Relaxed structures from a DFT study of Co on In's site in In2O3 (Ia-3); on the In site with 6 O at a mean 2.18 Å

They can include metastable forms, forms that only their symmetry keeps from distorting, and reference structures, such as a clean host or a free molecule. Many lattices were held, and may come from another functional. Learned potentials proposed many of the starting structures, and made any amorphous part.

A supercell with the defect (1 Co, 63 In and 96 O atoms, net moment 4 μB), relaxed in HSE06:
160
Lattice="0 -10.157 -10.157 0 -10.157 10.157 -10.157 0 10.157" pbc="T T T"
In -2.161 -10.179 -7.648
O -0.963 -11.583 -6.441
O -1.42 -8.816 -6.076
In -2.539 -12.351 -5.086
In -0.003 -10.159 -5.086
In 0 -5.079 -5.079
O -1.421 -13.893 -4.11
O -3.655 -8.815 -4.113
O -4.11 -11.579 -3.735
O -1.347 -11.127 -3.667
O -0.971 -6.503 -3.739
In -0.002 -12.699 -2.887
In -2.192 -15.246 -2.537
In -2.888 -10.159 -2.541
In -2.194 -5.08 -2.542
In -0.014 -17.806 -2.159
In -5.087 -12.697 -2.193
In 0.001 -7.617 -2.193
O -3.735 -14.27 -1.421
O -6.445 -11.121 -1.427
O -1.345 -9.191 -1.423
O -0.971 -13.827 -1.346
O -4.11 -8.74 -1.346
O -0.965 -3.663 -1.348
O -1.424 -16.605 -0.962
O -3.67 -11.504 -0.968
O -1.42 -6.423 -0.969
In -0.001 -15.244 0
In -2.541 -13.044 -0.002
In -7.652 -12.316 -0.023
In -5.088 -10.159 -0.003
In 0 -10.157 0
In -2.54 -7.965 -0.001
In -5.078 -5.078 0
In -2.522 -2.866 -0.008
Co -0.001 -0.001 0
O -1.353 -1.3 0.896
O -3.645 -16.589 0.97
O -1.422 -11.501 0.966
O -6.492 -8.809 0.964
O -3.654 -6.42 0.97
O -0.887 -18.973 1.296
O -4.113 -13.811 1.343
O -6.082 -11.577 1.34
O -8.87 -11.039 1.339
O -0.967 -8.733 1.344
O -4.1 -3.649 1.34
O -1.345 -14.267 1.418
O -3.734 -9.191 1.418
O -6.426 -6.05 1.421
O -1.341 -4.087 1.419
In -0.001 -12.697 2.193
In -5.077 -7.616 2.194
In -2.885 -15.236 2.539
In -2.193 -10.156 2.54
In -7.296 -10.147 2.517
In -2.881 -5.072 2.537
In -5.09 -12.692 2.88
In -10.147 -7.639 2.864
In -5.077 -2.539 2.885
O -1.339 -16.214 3.647
O -3.725 -0.97 3.648
O -4.109 -16.656 3.736
O -6.422 -14.265 3.657
O -9.188 -13.802 3.722
O -0.969 -11.576 3.734
O -3.739 -11.127 3.653
O -8.81 -9.194 3.665
O -6.052 -8.736 3.73
O -4.105 -6.5 3.735
O -1.343 -6.045 3.657
O -6.423 -4.106 3.659
O -3.66 -13.89 4.106
O -6.513 -11.494 4.099
O -1.418 -8.812 4.109
O -8.737 -6.427 4.107
O -3.658 -3.737 4.109
In -2.537 -17.433 5.068
In -5.075 -15.23 5.083
In -7.62 -13.04 5.076
In -2.542 -12.35 5.077
In -5.079 -10.157 5.078
In -7.615 -7.964 5.08
In -2.537 -7.273 5.081
In -5.082 -5.085 5.074
In 0 -5.078 5.078
In -7.62 -2.881 5.089
In -5.079 0 5.078
O -6.499 -16.577 6.048
O -1.42 -13.887 6.05
O -8.739 -11.502 6.048
O -3.645 -8.82 6.058
O -6.498 -6.424 6.051
O -6.052 -13.813 6.422
O -4.105 -11.578 6.427
O -9.188 -8.738 6.423
O -0.969 -6.511 6.435
O -6.048 -3.658 6.421
O -6.433 -19.344 6.509
O -3.734 -16.208 6.498
O -8.814 -14.269 6.5
O -1.347 -11.12 6.493
O -6.418 -9.187 6.504
O -3.735 -6.049 6.5
O -8.818 -4.101 6.51
In -5.08 -17.775 7.272
In -0.01 -12.676 7.293
In -5.067 -7.622 7.277
In -7.276 -15.242 7.62
In -7.964 -10.158 7.617
In -2.861 -10.167 7.64
In -7.272 -5.078 7.618
In -5.08 -12.697 7.963
O -8.815 -16.226 8.738
O -3.73 -14.264 8.736
O -6.423 -11.123 8.739
O -8.812 -6.047 8.739
O -6.056 -16.664 8.817
O -9.19 -11.581 8.813
O -1.287 -9.275 8.818
O -4.074 -8.737 8.817
O -6.044 -6.503 8.814
O -9.271 -1.341 8.862
O -6.503 -13.894 9.187
O -3.665 -11.505 9.193
O -8.735 -8.813 9.191
O -6.512 -3.725 9.187
O -8.804 -19.013 9.261
In -7.635 -17.448 10.165
In -7.617 -12.349 10.159
In -5.069 -10.155 10.159
In -2.505 -7.997 10.18
In -7.616 -7.27 10.159
In -10.156 -5.07 10.157
In -5.078 -5.079 10.157
O -8.736 -13.891 11.126
O -6.487 -8.81 11.125
O -8.733 -3.709 11.119
O -9.191 -16.651 11.505
O -6.047 -11.574 11.502
O -9.186 -6.487 11.503
O -8.812 -11.123 11.58
O -3.712 -9.193 11.584
O -6.422 -6.045 11.579
In -10.142 -2.508 12.316
In -5.07 -7.617 12.35
In -7.963 -15.234 12.699
In -7.269 -10.155 12.697
In -7.965 -5.068 12.694
In -10.155 -7.615 13.044
O -8.811 -9.188 13.824
O -9.186 -13.811 13.896
O -6.047 -8.735 13.892
O -6.503 -11.499 14.27
O -8.735 -6.421 14.267
In -10.155 -10.156 15.243
In -7.619 -7.963 15.243
O -8.737 -11.498 16.234
O -9.194 -8.731 16.598
In -7.996 -10.135 17.805

A supercell with the defect (1 Co, 63 In and 96 O atoms, net moment 2 μB), relaxed in HSE06:
160
Lattice="0 -10.157 -10.157 0 -10.157 10.157 -10.157 0 10.157" pbc="T T T"
In -2.19 -10.158 -7.624
In -0.006 -7.614 -7.269
O -0.963 -11.58 -6.43
O -1.434 -8.816 -6.034
In -2.53 -12.359 -5.086
In -0.001 -10.157 -5.079
In -0.002 -5.08 -5.077
O -1.413 -13.907 -4.109
O -3.719 -8.816 -4.1
O -4.106 -11.585 -3.738
O -1.352 -11.13 -3.658
O -0.975 -6.506 -3.732
In -2.18 -15.251 -2.533
In -2.894 -10.157 -2.54
In -2.179 -5.063 -2.545
In -5.1 -12.69 -2.217
O -6.521 -11.038 -1.528
O -3.734 -14.262 -1.429
O -1.352 -9.184 -1.421
O -0.975 -13.808 -1.346
O -4.106 -8.729 -1.34
O -0.926 -3.613 -1.347
O -1.411 -16.583 -0.972
O -3.719 -11.498 -0.978
O -1.413 -6.407 -0.969
In -7.638 -12.305 -0.052
In -5.079 -15.227 -0.004
In -0.002 -15.234 -0.002
In -2.553 -13.036 -0.01
In -0.001 -10.157 0
In -5.105 -10.126 -0.019
In -2.531 -7.956 0.007
In -5.068 -5.07 0.005
In -2.523 -2.87 -0.007
O -1.396 -1.33 0.948
O -3.664 -16.577 0.974
O -1.433 -11.498 0.956
O -6.491 -8.803 0.979
O -3.649 -6.416 0.973
O -0.974 -18.886 1.349
O -4.115 -13.81 1.339
O -6.055 -11.569 1.295
O -4.094 -3.651 1.342
O -1.353 -14.262 1.415
O -8.812 -11.118 1.397
O -3.729 -9.183 1.417
O -0.963 -8.734 1.351
O -6.417 -6.045 1.423
O -1.336 -4.103 1.416
In -0.007 -12.701 2.191
In -5.071 -7.615 2.198
In -2.887 -15.235 2.539
In -7.277 -10.151 2.526
In -2.19 -10.155 2.546
In -2.87 -5.078 2.54
In -5.085 -12.693 2.867
In -5.071 -2.542 2.88
O -4.115 -16.661 3.739
O -1.353 -16.209 3.664
O -6.421 -14.271 3.66
O -9.185 -13.825 3.722
O -0.975 -11.585 3.729
O -3.74 -11.129 3.651
O -8.818 -9.19 3.654
O -6.051 -8.739 3.733
O -4.094 -6.506 3.736
O -1.336 -6.054 3.663
O -6.417 -4.112 3.656
O -3.729 -0.973 3.661
O -3.664 -13.894 4.104
O -6.505 -11.506 4.083
O -1.396 -8.827 4.13
O -8.739 -6.428 4.114
O -3.649 -3.74 4.106
In -2.554 -17.435 5.088
In -10.145 -15.248 5.083
In -5.08 -15.247 5.084
In -7.616 -13.045 5.072
In -2.54 -12.357 5.077
In -5.081 -10.16 5.074
In -7.618 -7.966 5.077
In -2.524 -7.287 5.085
In -5.067 -5.088 5.073
In -7.619 -2.89 5.077
In -5.106 -0.031 5.098
O -8.736 -11.504 6.043
O -3.661 -8.819 6.048
O -6.487 -6.431 6.046
O -6.496 -16.621 6.066
O -1.41 -13.888 6.05
O -6.048 -13.827 6.424
O -4.117 -11.582 6.419
O -9.188 -8.739 6.426
O -0.926 -6.544 6.426
O -6.04 -3.671 6.411
O -3.734 -16.209 6.508
O -8.805 -14.264 6.494
O -1.356 -11.134 6.496
O -6.425 -9.192 6.496
O -3.713 -6.057 6.498
O -8.809 -4.127 6.5
O -6.521 -19.433 6.606
In -5.1 -17.781 7.295
In -10.155 -12.7 7.271
In -5.075 -7.619 7.271
In -7.269 -15.234 7.624
In -7.964 -10.157 7.617
In -2.885 -10.157 7.618
In -7.269 -5.081 7.61
In -10.113 -17.813 7.975
In -5.075 -12.694 7.965
In -10.155 -7.614 7.965
O -8.809 -16.187 8.736
O -3.713 -14.257 8.738
O -6.425 -11.122 8.739
O -1.356 -9.18 8.739
O -8.805 -6.05 8.741
O -9.089 -1.257 8.694
O -6.041 -16.642 8.825
O -9.188 -11.575 8.81
O -4.117 -8.732 8.817
O -6.048 -6.487 8.812
O -8.712 -18.949 9.201
O -6.487 -13.883 9.189
O -3.661 -11.495 9.188
O -8.737 -8.81 9.192
O -6.497 -3.693 9.169
In -10.126 -20.275 10.128
In -7.619 -17.424 10.158
In -7.618 -12.348 10.159
In -5.082 -10.152 10.164
In -2.541 -7.957 10.158
In -7.617 -7.269 10.163
In -10.144 -5.065 10.152
O -8.738 -13.886 11.122
O -8.725 -3.712 11.101
O -6.504 -8.808 11.153
O -9.189 -16.646 11.509
O -6.051 -11.575 11.502
O -9.184 -6.489 11.513
O -8.818 -11.124 11.581
O -3.74 -9.185 11.585
O -6.421 -6.043 11.576
In -10.147 -2.532 12.337
In -5.085 -7.622 12.369
In -7.963 -15.235 12.696
In -7.276 -10.162 12.708
In -7.963 -5.078 12.696
In -10.146 -7.626 13.055
O -8.812 -9.196 13.838
O -9.19 -13.825 13.884
O -6.056 -8.745 13.941
O -6.491 -11.511 14.256
O -8.726 -6.445 14.291
In -10.126 -10.196 15.264
In -7.639 -8.009 15.288
O -8.711 -11.522 16.192
O -9.089 -8.9 16.698
In -10.113 -12.657 17.417
Co -7.878 -10.157 17.775
